Relaxed structures: R-3c LaAlO3(11-20) on P3121 Te(10-10)

2 cells of LaAlO3(11-20) on 3 of Te(10-10), with [2-201] along [1-21-3]; the film is strained by +2.3% and −3.4% in the plane and +0.7% along its normal. The learned potential PET-MAD placed the film on the substrate, for up to three pairs of terminations. DFT then relaxed up to 6 Å on each side of the interface, with the rest of the substrate held and the rest of the film rigid, and the same atoms of each slab alone.

The strained slab of R-3c LaAlO3(11-20) alone (28 Al, 28 La and 84 O atoms), relaxed in r2SCAN+rVV10:
140
Lattice="4.4666 5.9503 0 -8.9331 5.9503 0 0 0 32" pbc="T T F"
O -2.615 2.375 6.892
O 2.447 3.547 6.892
O -7.081 5.35 6.892
O -2.02 6.522 6.892
O -0.084 2.961 7.738
O -4.551 5.936 7.738
La -2.317 4.449 7.821
La -6.783 7.424 7.821
La -0.084 7.424 7.857
La -4.55 10.399 7.857
Al -1.372 1.606 7.987
Al 1.204 4.316 7.987
Al -5.839 4.581 7.987
O 2.15 5.936 7.972
Al -3.262 7.291 7.987
O -2.317 8.911 7.972
O 0.031 0.728 9.022
O -4.436 3.703 9.022
O -0.198 5.195 9.023
O -4.665 8.17 9.023
O -2.15 2.207 9.498
O 1.982 3.715 9.498
O -6.617 5.182 9.498
O -2.484 6.69 9.498
O -0.084 7.424 10.452
O -4.551 10.399 10.452
Al -3.437 2.953 10.607
La -0.084 2.961 10.617
Al -7.903 5.928 10.607
La -4.551 5.937 10.617
Al -1.199 5.945 10.607
La 2.148 5.936 10.62
Al -5.665 8.92 10.607
La -2.318 8.912 10.62
O -2.317 4.448 10.74
O -6.784 7.423 10.74
O -0.237 0.709 11.835
O -4.703 3.684 11.835
O 0.067 5.214 11.836
O -4.399 8.189 11.836
O -2.49 2.192 12.089
O 2.32 3.731 12.088
O -6.956 5.167 12.089
O -2.146 6.706 12.088
O -0.084 2.961 13.135
O -4.551 5.936 13.135
Al -1.201 1.473 13.307
Al -5.667 4.448 13.307
La -2.319 4.45 13.308
Al 1.033 4.449 13.307
La -6.785 7.425 13.308
Al -3.434 7.424 13.307
La -0.086 7.425 13.308
La -4.552 10.4 13.308
O 2.148 5.937 13.476
O -2.319 8.912 13.476
O 0.04 0.79 14.586
O -4.427 3.765 14.586
O -0.206 5.131 14.589
O -4.672 8.106 14.589
O -2.192 2.28 14.72
O 2.028 3.643 14.716
O -6.659 5.255 14.72
O -2.439 6.618 14.716
O -0.084 7.424 15.827
O -4.551 10.399 15.827
Al -3.434 2.961 16
La -0.086 2.962 16.001
Al -7.901 5.936 16
La -4.552 5.937 16.001
Al -1.201 5.936 16
La 2.148 5.938 16.001
Al -5.667 8.911 16
La -2.319 8.913 16.001
O -2.319 4.449 16.169
O -6.785 7.425 16.169
O -0.206 0.668 17.282
O -4.672 3.643 17.282
O 0.04 5.253 17.279
O -4.427 8.228 17.279
O -2.439 2.155 17.409
O 2.275 3.767 17.413
O -6.905 5.13 17.409
O -2.192 6.742 17.413
O -0.084 2.961 18.52
O -4.551 5.936 18.52
Al -1.201 1.473 18.693
Al -5.667 4.448 18.693
La -2.319 4.45 18.694
Al 1.033 4.449 18.693
La -6.785 7.425 18.694
Al -3.434 7.424 18.693
La -0.086 7.425 18.694
La -4.552 10.4 18.694
O 2.148 5.937 18.862
O -2.319 8.912 18.862
O 0.081 0.753 19.908
O -4.386 3.728 19.908
O -0.251 5.166 19.908
O -4.717 8.141 19.908
O -2.168 2.241 20.149
O 2.004 3.682 20.148
O -6.635 5.216 20.149
O -2.463 6.658 20.148
O -0.081 7.422 21.249
O -4.547 10.398 21.249
Al -3.428 2.966 21.384
La -0.083 2.962 21.368
Al -7.894 5.941 21.384
La -4.549 5.937 21.368
Al -1.204 5.93 21.384
La 2.151 5.938 21.372
Al -5.67 8.905 21.384
La -2.316 8.913 21.372
O -2.318 4.45 21.526
O -6.785 7.425 21.526
O -0.244 0.736 22.493
O -4.711 3.711 22.493
O 0.079 5.18 22.492
O -4.387 8.155 22.492
O -2.425 2.215 22.952
O 2.263 3.709 22.955
O -6.891 5.19 22.952
O -2.203 6.684 22.955
Al -1.027 1.34 24.003
O -0.08 2.959 24.024
Al -5.494 4.315 24.003
Al 0.864 4.58 24.003
O -4.546 5.934 24.024
Al -3.602 7.555 24.003
La -2.314 4.449 24.121
La -6.781 7.424 24.121
La -0.082 7.424 24.154
La -4.549 10.399 24.154
O 2.149 5.938 24.263
O -2.318 8.913 24.263
O 0.221 0.56 25.099
O -4.245 3.535 25.099
O -0.388 5.359 25.095
O -4.855 8.334 25.095

The interface (28 Al, 28 La, 84 O and 54 Te atoms), relaxed in r2SCAN+rVV10:
194
Lattice="4.4666 5.9503 0 -8.9331 5.9503 0 0 0 56" pbc="T T F"
Te -6.184 5.838 7.114
Te -1.718 5.838 7.114
Te 2.749 5.838 7.114
Te 1.069 1.902 8.027
Te -3.398 7.852 8.027
Te 1.069 7.852 8.027
Te -1.65 3.876 9.139
Te 2.817 3.876 9.139
Te -1.65 9.826 9.139
Te -8.361 5.936 11.035
Te -3.894 5.936 11.035
Te 0.573 5.936 11.035
Te -1.185 1.983 12.048
Te -5.651 7.934 12.048
Te -1.185 7.934 12.048
Te -3.874 3.967 13.074
Te 0.592 3.967 13.074
Te -3.874 9.917 13.074
Te -6.107 5.95 14.89
Te -1.641 5.95 14.89
Te 2.826 5.95 14.89
Te 1.048 1.983 15.916
Te -3.418 7.934 15.916
Te 1.048 7.934 15.916
Te -1.641 3.967 16.942
Te 2.826 3.967 16.942
Te -1.641 9.917 16.942
Te -8.341 5.95 18.758
Te -3.874 5.95 18.758
Te 0.592 5.95 18.758
Te -1.185 1.983 19.784
Te -5.651 7.934 19.784
Te -1.185 7.934 19.784
Te -3.874 3.967 20.811
Te 0.592 3.967 20.811
Te -3.874 9.917 20.811
Te -6.107 5.95 22.626
Te -1.641 5.95 22.626
Te 2.826 5.95 22.626
Te 1.048 1.983 23.652
Te -3.418 7.934 23.652
Te 1.048 7.934 23.652
Te -1.623 3.98 24.656
Te 2.844 3.987 24.651
Te -1.615 9.929 24.657
Te -8.335 6.024 26.432
Te 0.562 6.032 26.413
Te -3.859 6.003 26.471
Te -1.23 1.999 27.46
Te -1.229 7.95 27.526
Te -5.633 7.957 27.553
Te 0.579 3.955 28.33
Te -3.893 4.029 28.45
Te -3.868 9.986 28.401
O -6.662 6.358 30.637
O -2.155 3.379 30.685
O 1.804 5.321 30.653
O -2.696 8.239 30.652
La -4.677 7.309 31.514
O 2.042 2.857 31.554
La -0.191 4.353 31.614
O -2.4 5.818 31.591
Al 2.977 4.441 31.745
O 4.273 5.846 31.716
La 2.058 7.312 31.689
O -0.193 8.788 31.677
La -2.423 10.291 31.657
Al -3.354 4.244 31.765
Al -7.814 7.221 31.754
Al -1.503 7.411 31.761
O -0.204 2.216 32.85
O -4.684 5.182 32.814
O -4.631 9.443 32.815
O -0.157 6.489 32.856
O 2.103 4.961 33.236
O -6.939 6.696 33.233
O -2.356 7.945 33.243
O -2.499 3.709 33.255
O 2.058 7.31 34.275
O -2.423 10.294 34.255
Al -1.327 2.862 34.404
La 2.052 2.853 34.423
Al -5.791 5.837 34.387
La -2.426 5.832 34.425
Al 0.954 5.821 34.4
La 4.283 5.832 34.371
Al -3.517 8.796 34.385
La -0.192 8.798 34.375
O -0.194 4.346 34.509
O -4.651 7.314 34.513
O -0.213 2.024 35.705
O -4.683 4.993 35.695
O -0.152 6.664 35.706
O -4.622 9.639 35.694
O -2.455 3.486 35.801
O 2.083 5.189 35.795
O -6.924 6.462 35.791
O -2.382 8.171 35.794
O 2.048 2.853 36.92
O -2.418 5.828 36.92
Al 0.931 1.365 37.093
Al -3.535 4.34 37.093
La -0.186 4.342 37.094
Al 3.165 4.34 37.093
La -4.653 7.317 37.094
Al -1.302 7.315 37.093
La 2.046 7.316 37.094
La -2.42 10.292 37.094
O 4.28 5.829 37.262
O -0.187 8.804 37.262
O -2.294 3.657 38.372
O 1.927 5.023 38.375
O -6.761 6.632 38.372
O -2.54 7.998 38.375
O -0.06 2.171 38.506
O -4.526 5.146 38.506
O -0.307 6.51 38.502
O -4.773 9.485 38.502
O 2.048 7.315 39.613
O -2.418 10.29 39.613
Al -1.302 2.853 39.786
La 2.046 2.854 39.787
Al -5.768 5.828 39.786
La -2.42 5.829 39.787
Al 0.932 5.828 39.786
La 4.28 5.829 39.787
Al -3.535 8.803 39.786
La -0.186 8.804 39.787
O -0.187 4.341 39.955
O -4.653 7.316 39.955
O -2.54 3.535 41.068
O 2.172 5.145 41.065
O -7.007 6.51 41.068
O -2.294 8.12 41.065
O -0.307 2.047 41.195
O -4.773 5.022 41.195
O -0.06 6.634 41.199
O -4.526 9.609 41.199
O 2.048 2.853 42.306
O -2.418 5.828 42.306
Al 0.931 1.365 42.478
Al -3.535 4.34 42.478
La -0.186 4.342 42.48
Al 3.165 4.34 42.479
La -4.653 7.317 42.48
Al -1.302 7.315 42.479
La 2.046 7.316 42.48
La -2.42 10.292 42.48
O 4.28 5.829 42.647
O -0.187 8.804 42.647
O -0.154 2.214 43.769
O -4.621 5.189 43.769
O -0.214 6.467 43.768
O -4.681 9.443 43.768
O -2.392 3.682 43.858
O 2.023 4.998 43.858
O -6.859 6.657 43.858
O -2.444 7.973 43.858
La 4.282 5.829 45.134
O 2.049 7.315 45.065
La -0.184 8.804 45.134
O -2.417 10.29 45.065
Al -1.284 2.848 45.168
La 2.048 2.855 45.188
Al -5.75 5.824 45.168
La -2.418 5.83 45.188
Al 0.915 5.831 45.168
Al -3.552 8.806 45.168
O -0.184 4.34 45.276
O -4.651 7.315 45.276
O -0.12 2 46.319
O -4.587 4.975 46.319
O -0.248 6.679 46.318
O -4.715 9.655 46.318
O -2.395 3.519 46.712
O 2.027 5.161 46.711
O -6.862 6.494 46.712
O -2.44 8.136 46.711
Al 0.729 1.472 47.811
Al -3.737 4.447 47.811
Al -1.097 7.208 47.811
Al -5.563 10.183 47.811
O 2.048 2.853 47.921
La -0.185 4.341 47.881
O -2.419 5.828 47.921
La -4.652 7.316 47.881
O 4.282 5.827 47.992
La 2.05 7.315 47.962
O -0.184 8.802 47.992
La -2.416 10.29 47.962
O -0.48 2.327 48.901
O -4.947 5.302 48.901
O 0.111 6.353 48.904
O -4.356 9.328 48.904

The strained slab of R-3c LaAlO3(11-20) alone (28 Al, 28 La and 84 O atoms), relaxed in r2SCAN+rVV10:
140
Lattice="4.4666 5.9503 0 -8.9331 5.9503 0 0 0 32" pbc="T T F"
O -2.102 3.399 6.875
O 1.784 5.306 6.875
O -6.569 6.374 6.875
O -2.683 8.281 6.875
O 2.075 2.865 7.796
La -0.159 4.353 7.809
O -2.392 5.84 7.795
La -4.625 7.328 7.809
O 4.307 5.841 7.861
La 2.074 7.328 7.879
O -0.16 8.817 7.861
La -2.392 10.303 7.879
Al -3.303 4.245 7.965
Al 2.985 4.46 7.965
Al -7.769 7.22 7.965
Al -1.482 7.435 7.965
O -0.183 2.2 9.053
O -4.649 5.176 9.053
O -0.135 6.506 9.052
O -4.601 9.481 9.053
O -2.46 3.716 9.457
O 2.141 4.988 9.457
O -6.927 6.692 9.457
O -2.326 7.962 9.457
O 2.075 7.327 10.488
O -2.391 10.302 10.487
Al -1.299 2.869 10.611
La 2.074 2.865 10.639
Al -5.766 5.844 10.611
La -2.394 5.84 10.639
Al 0.98 5.837 10.611
La 4.307 5.841 10.585
Al -3.487 8.812 10.611
La -0.16 8.816 10.585
O -0.16 4.354 10.706
O -4.627 7.329 10.707
O -0.187 2.035 11.915
O -4.654 5.011 11.915
O -0.131 6.672 11.914
O -4.598 9.647 11.914
O -2.427 3.503 12.009
O 2.106 5.201 12.01
O -6.894 6.479 12.009
O -2.36 8.176 12.01
O 2.074 2.865 13.135
O -2.392 5.84 13.135
Al 0.957 1.377 13.307
Al -3.509 4.352 13.307
La -0.16 4.354 13.308
Al 3.191 4.352 13.307
La -4.627 7.329 13.308
Al -1.276 7.327 13.307
La 2.072 7.329 13.308
La -2.394 10.304 13.308
O 4.306 5.841 13.476
O -0.161 8.816 13.476
O -2.268 3.669 14.586
O 1.952 5.035 14.589
O -6.735 6.644 14.586
O -2.514 8.01 14.589
O -0.034 2.183 14.72
O -4.5 5.159 14.72
O -0.281 6.522 14.716
O -4.747 9.497 14.716
O 2.074 7.327 15.827
O -2.392 10.303 15.827
Al -1.276 2.865 16
La 2.072 2.866 16.001
Al -5.742 5.84 16
La -2.394 5.841 16.001
Al 0.957 5.84 16
La 4.306 5.841 16.001
Al -3.509 8.815 16
La -0.16 8.816 16.001
O -0.161 4.353 16.169
O -4.627 7.328 16.169
O -2.514 3.547 17.282
O 2.198 5.157 17.279
O -6.981 6.522 17.282
O -2.268 8.132 17.279
O -0.281 2.059 17.409
O -4.747 5.034 17.409
O -0.034 6.646 17.413
O -4.5 9.621 17.413
O 2.074 2.865 18.52
O -2.392 5.84 18.52
Al 0.957 1.377 18.692
Al -3.509 4.352 18.692
La -0.16 4.354 18.694
Al 3.191 4.352 18.693
La -4.627 7.329 18.694
Al -1.276 7.327 18.693
La 2.072 7.329 18.694
La -2.394 10.304 18.694
O 4.306 5.841 18.862
O -0.161 8.816 18.862
O -0.128 2.226 19.983
O -4.595 5.201 19.983
O -0.189 6.479 19.982
O -4.655 9.455 19.982
O -2.366 3.694 20.072
O 2.049 5.01 20.072
O -6.833 6.669 20.072
O -2.418 7.985 20.072
La 4.308 5.841 21.348
O 2.075 7.327 21.279
La -0.159 8.816 21.348
O -2.391 10.302 21.279
Al -1.258 2.86 21.382
La 2.074 2.867 21.402
Al -5.724 5.836 21.382
La -2.393 5.842 21.402
Al 0.941 5.843 21.382
Al -3.526 8.818 21.382
O -0.158 4.352 21.49
O -4.625 7.327 21.49
O -0.095 2.012 22.533
O -4.561 4.987 22.533
O -0.222 6.691 22.532
O -4.689 9.667 22.532
O -2.369 3.531 22.926
O 2.053 5.173 22.925
O -6.836 6.506 22.926
O -2.414 8.149 22.925
Al 0.755 1.484 24.025
Al -3.711 4.459 24.025
Al -1.071 7.22 24.025
Al -5.537 10.195 24.025
O 2.074 2.865 24.135
La -0.159 4.353 24.095
O -2.393 5.84 24.135
La -4.626 7.328 24.095
O 4.308 5.839 24.207
La 2.076 7.327 24.177
O -0.158 8.815 24.207
La -2.39 10.302 24.177
O -0.454 2.339 25.115
O -4.921 5.314 25.115
O 0.137 6.365 25.118
O -4.33 9.34 25.118

The interface (28 Al, 28 La, 84 O and 54 Te atoms), relaxed in r2SCAN+rVV10:
194
Lattice="4.4666 5.9503 0 -8.9331 5.9503 0 0 0 56" pbc="T T F"
Te -6.184 5.838 7.099
Te -1.718 5.838 7.099
Te 2.749 5.838 7.099
Te 1.069 1.902 8.011
Te -3.398 7.852 8.011
Te 1.069 7.852 8.011
Te -1.65 3.876 9.123
Te 2.817 3.876 9.123
Te -1.65 9.826 9.123
Te -8.361 5.936 11.019
Te -3.894 5.936 11.019
Te 0.573 5.936 11.019
Te -1.185 1.983 12.032
Te -5.651 7.934 12.032
Te -1.185 7.934 12.032
Te -3.874 3.967 13.059
Te 0.592 3.967 13.059
Te -3.874 9.917 13.059
Te -6.107 5.95 14.874
Te -1.641 5.95 14.874
Te 2.826 5.95 14.874
Te 1.048 1.983 15.901
Te -3.418 7.934 15.901
Te 1.048 7.934 15.901
Te -1.641 3.967 16.927
Te 2.826 3.967 16.927
Te -1.641 9.917 16.927
Te -8.341 5.95 18.743
Te -3.874 5.95 18.743
Te 0.592 5.95 18.743
Te -1.185 1.983 19.769
Te -5.651 7.934 19.769
Te -1.185 7.934 19.769
Te -3.874 3.967 20.795
Te 0.592 3.967 20.795
Te -3.874 9.917 20.795
Te -6.107 5.95 22.611
Te -1.641 5.95 22.611
Te 2.826 5.95 22.611
Te 1.048 1.983 23.637
Te -3.418 7.934 23.637
Te 1.048 7.934 23.637
Te -1.634 3.994 24.633
Te 2.863 3.958 24.62
Te -1.632 9.924 24.646
Te -3.937 5.905 26.439
Te 0.638 5.98 26.385
Te -8.346 5.99 26.648
Te -1.283 7.873 27.308
Te -1.267 2.021 27.635
Te -5.686 7.86 27.601
Te -4.129 3.948 28.406
Te 0.605 4.049 28.395
Te -3.765 9.804 28.448
O 1.043 2.605 30.636
O -3.387 5.629 30.637
O 3.182 5.561 30.72
O -1.215 8.518 30.727
O -3.08 3.058 31.433
La -0.956 1.692 31.515
O -7.562 6.035 31.464
La -5.427 4.675 31.588
La -3.176 7.646 31.629
La 1.28 4.662 31.709
O -5.376 9.026 31.721
Al -2.271 4.718 31.769
O -0.891 6.062 31.758
Al -6.745 7.685 31.763
Al 0.023 7.729 31.805
Al -4.464 10.697 31.755
O 1.369 6.913 32.895
O -3.106 9.875 32.878
O -1.053 3.831 32.978
O -5.517 6.81 32.971
O 1.185 2.283 33.154
O -3.303 5.231 33.153
O 3.647 5.392 33.248
O -0.799 8.398 33.265
O 1.245 4.637 34.236
O -3.206 7.6 34.208
La -3.173 3.132 34.433
Al 0.126 3.143 34.402
La -7.661 6.107 34.418
Al -4.339 6.122 34.397
La -0.996 6.116 34.415
Al 2.36 6.127 34.402
La -5.457 9.082 34.402
Al -2.114 9.102 34.397
O -1.034 1.687 34.583
O -5.521 4.676 34.577
O 1.332 2.485 35.744
O -3.135 5.46 35.742
O 1.082 6.812 35.659
O -3.391 9.78 35.653
O -0.899 3.977 35.771
O -5.356 6.958 35.769
O 3.32 5.343 35.862
O -1.151 8.32 35.865
O -3.222 3.145 36.932
O -7.689 6.12 36.932
La -0.99 1.659 37.106
La -5.457 4.634 37.106
Al -2.106 4.633 37.105
La 1.242 4.634 37.106
Al -6.572 7.608 37.105
La -3.224 7.609 37.106
Al 0.128 7.608 37.105
Al -4.339 10.583 37.105
O -0.991 6.121 37.274
O -5.457 9.096 37.274
O 1.122 2.34 38.387
O -3.344 5.315 38.387
O 1.368 6.925 38.383
O -3.098 9.9 38.383
O -1.111 3.827 38.514
O 3.603 5.439 38.518
O -5.577 6.802 38.514
O -0.864 8.414 38.518
O 1.244 4.633 39.625
O -3.222 7.608 39.625
La -3.224 3.146 39.798
Al 0.128 3.145 39.797
La -7.691 6.121 39.798
Al -4.339 6.12 39.797
La -0.99 6.122 39.798
Al 2.361 6.12 39.797
La -5.457 9.097 39.798
Al -2.106 9.095 39.797
O -0.991 1.658 39.966
O -5.457 4.633 39.966
O 1.368 2.462 41.076
O -3.098 5.437 41.076
O 1.123 6.803 41.08
O -3.344 9.778 41.08
O -0.864 3.951 41.21
O 3.356 5.315 41.206
O -5.33 6.926 41.21
O -1.111 8.29 41.206
O -3.222 3.145 42.318
O -7.689 6.12 42.318
La -0.99 1.659 42.491
La -5.457 4.634 42.491
Al -2.106 4.633 42.49
La 1.242 4.634 42.491
Al -6.572 7.608 42.49
La -3.224 7.609 42.491
Al 0.128 7.608 42.49
Al -4.339 10.583 42.49
O -0.991 6.121 42.659
O -5.457 9.096 42.659
O 1.1 2.372 43.728
O -3.366 5.347 43.728
O 3.559 5.456 43.837
O 1.331 6.942 43.811
O -0.908 8.431 43.837
O -3.136 9.917 43.811
O -1.135 3.834 43.916
O -5.602 6.809 43.916
O 1.197 4.663 45.036
O -3.27 7.638 45.036
La -3.219 3.132 45.179
Al 0.12 3.147 45.182
La -7.685 6.107 45.179
Al -4.347 6.122 45.182
La -0.944 6.108 45.153
Al 2.365 6.124 45.181
La -5.411 9.083 45.153
Al -2.101 9.099 45.181
O -0.974 1.651 45.335
O -5.44 4.626 45.335
O 1.398 2.415 46.34
O -3.069 5.391 46.34
O 3.433 5.248 46.415
O -1.033 8.223 46.415
O 1.199 6.835 46.588
O -3.268 9.81 46.588
O -0.896 3.923 46.677
O -5.362 6.898 46.677
Al -2.217 4.753 47.809
Al -6.683 7.729 47.809
Al -0.044 7.694 47.831
Al -4.51 10.669 47.831
La -0.913 1.684 47.916
O -3.124 3.071 47.924
La -5.379 4.66 47.916
O -7.59 6.047 47.924
La 1.31 4.669 47.956
La -3.156 7.644 47.956
O -0.835 6.026 48.13
O -5.302 9.002 48.13
O 0.996 2.606 48.877
O -3.47 5.581 48.877
O 3.233 5.622 48.923
O -1.234 8.598 48.923

The strained slab of R-3c LaAlO3(11-20) alone (28 Al, 28 La and 84 O atoms), relaxed in r2SCAN+rVV10:
140
Lattice="4.4666 5.9503 0 -8.9331 5.9503 0 0 0 32" pbc="T T F"
O 1.012 2.646 6.865
O -3.454 5.621 6.865
O 3.231 5.575 6.915
O -1.235 8.55 6.915
O -3.068 3.054 7.66
O -7.535 6.029 7.66
La -0.934 1.697 7.802
La -5.401 4.672 7.802
La 1.302 4.664 7.853
O -0.887 6.053 7.881
La -3.164 7.639 7.853
O -5.353 9.028 7.881
Al -2.283 4.721 7.959
Al -6.75 7.697 7.959
Al 0.014 7.736 7.981
Al -4.453 10.711 7.981
O 1.342 6.903 9.102
O -3.125 9.878 9.102
O -1.036 3.855 9.184
O -5.502 6.83 9.184
O 1.199 2.272 9.373
O -3.267 5.247 9.373
O 3.648 5.404 9.453
O -0.819 8.38 9.453
O 1.263 4.63 10.435
O -3.204 7.605 10.434
La -3.178 3.133 10.633
Al 0.136 3.152 10.606
La -7.645 6.108 10.633
Al -4.331 6.127 10.606
La -0.985 6.109 10.604
Al 2.356 6.126 10.605
La -5.451 9.084 10.604
Al -2.111 9.101 10.605
O -1.039 1.696 10.764
O -5.506 4.671 10.764
O 1.088 6.81 11.864
O -3.379 9.786 11.864
O 1.33 2.486 11.953
O -0.894 3.978 11.973
O -3.137 5.461 11.953
O -5.361 6.953 11.973
O 3.328 5.35 12.065
O -1.138 8.325 12.065
O -3.219 3.147 13.134
O -7.685 6.122 13.134
La -0.987 1.661 13.308
La -5.453 4.636 13.308
Al -2.102 4.634 13.307
La 1.246 4.635 13.308
Al -6.569 7.609 13.307
La -3.22 7.611 13.308
Al 0.131 7.609 13.307
Al -4.335 10.585 13.307
O -0.987 6.123 13.476
O -5.453 9.098 13.476
O 1.126 2.342 14.589
O -3.34 5.317 14.589
O 1.372 6.926 14.586
O -3.095 9.901 14.586
O -1.107 3.829 14.716
O 3.607 5.441 14.72
O -5.573 6.804 14.716
O -0.86 8.416 14.72
O 1.248 4.634 15.827
O -3.218 7.609 15.827
La -3.22 3.148 16.001
Al 0.131 3.147 16
La -7.687 6.123 16.001
Al -4.335 6.122 16
La -0.987 6.123 16.001
Al 2.365 6.122 16
La -5.453 9.098 16.001
Al -2.102 9.097 16
O -0.987 1.66 16.169
O -5.453 4.635 16.169
O 1.372 2.463 17.279
O -3.095 5.439 17.279
O 1.126 6.804 17.282
O -3.34 9.78 17.282
O -0.86 3.953 17.413
O 3.36 5.316 17.409
O -5.326 6.928 17.413
O -1.107 8.291 17.409
O -3.219 3.147 18.52
O -7.685 6.122 18.52
La -0.987 1.661 18.694
La -5.453 4.636 18.694
Al -2.102 4.634 18.693
La 1.246 4.635 18.694
Al -6.569 7.609 18.693
La -3.22 7.611 18.694
Al 0.131 7.609 18.692
Al -4.335 10.585 18.692
O -0.987 6.123 18.861
O -5.453 9.098 18.861
O 1.104 2.374 19.931
O -3.363 5.349 19.931
O 3.562 5.457 20.039
O 1.335 6.944 20.013
O -0.904 8.433 20.039
O -3.132 9.919 20.013
O -1.132 3.836 20.119
O -5.598 6.811 20.119
O 1.201 4.665 21.239
O -3.266 7.64 21.239
La -3.215 3.134 21.382
Al 0.124 3.149 21.385
La -7.682 6.109 21.382
Al -4.343 6.124 21.385
La -0.94 6.109 21.355
Al 2.369 6.126 21.384
La -5.407 9.085 21.355
Al -2.097 9.101 21.384
O -0.97 1.653 21.537
O -5.437 4.628 21.537
O 1.401 2.417 22.542
O -3.065 5.392 22.542
O 3.437 5.25 22.617
O -1.029 8.225 22.617
O 1.203 6.837 22.791
O -3.264 9.812 22.791
O -0.892 3.924 22.879
O -5.359 6.9 22.879
Al -2.213 4.755 24.011
Al -6.679 7.73 24.011
Al -0.04 7.695 24.033
Al -4.507 10.67 24.033
La -0.909 1.686 24.119
O -3.12 3.073 24.127
La -5.375 4.661 24.119
O -7.586 6.048 24.127
La 1.314 4.671 24.158
La -3.153 7.646 24.158
O -0.831 6.028 24.332
O -5.298 9.003 24.332
O 1 2.608 25.08
O -3.467 5.583 25.08
O 3.237 5.624 25.126
O -1.23 8.599 25.126
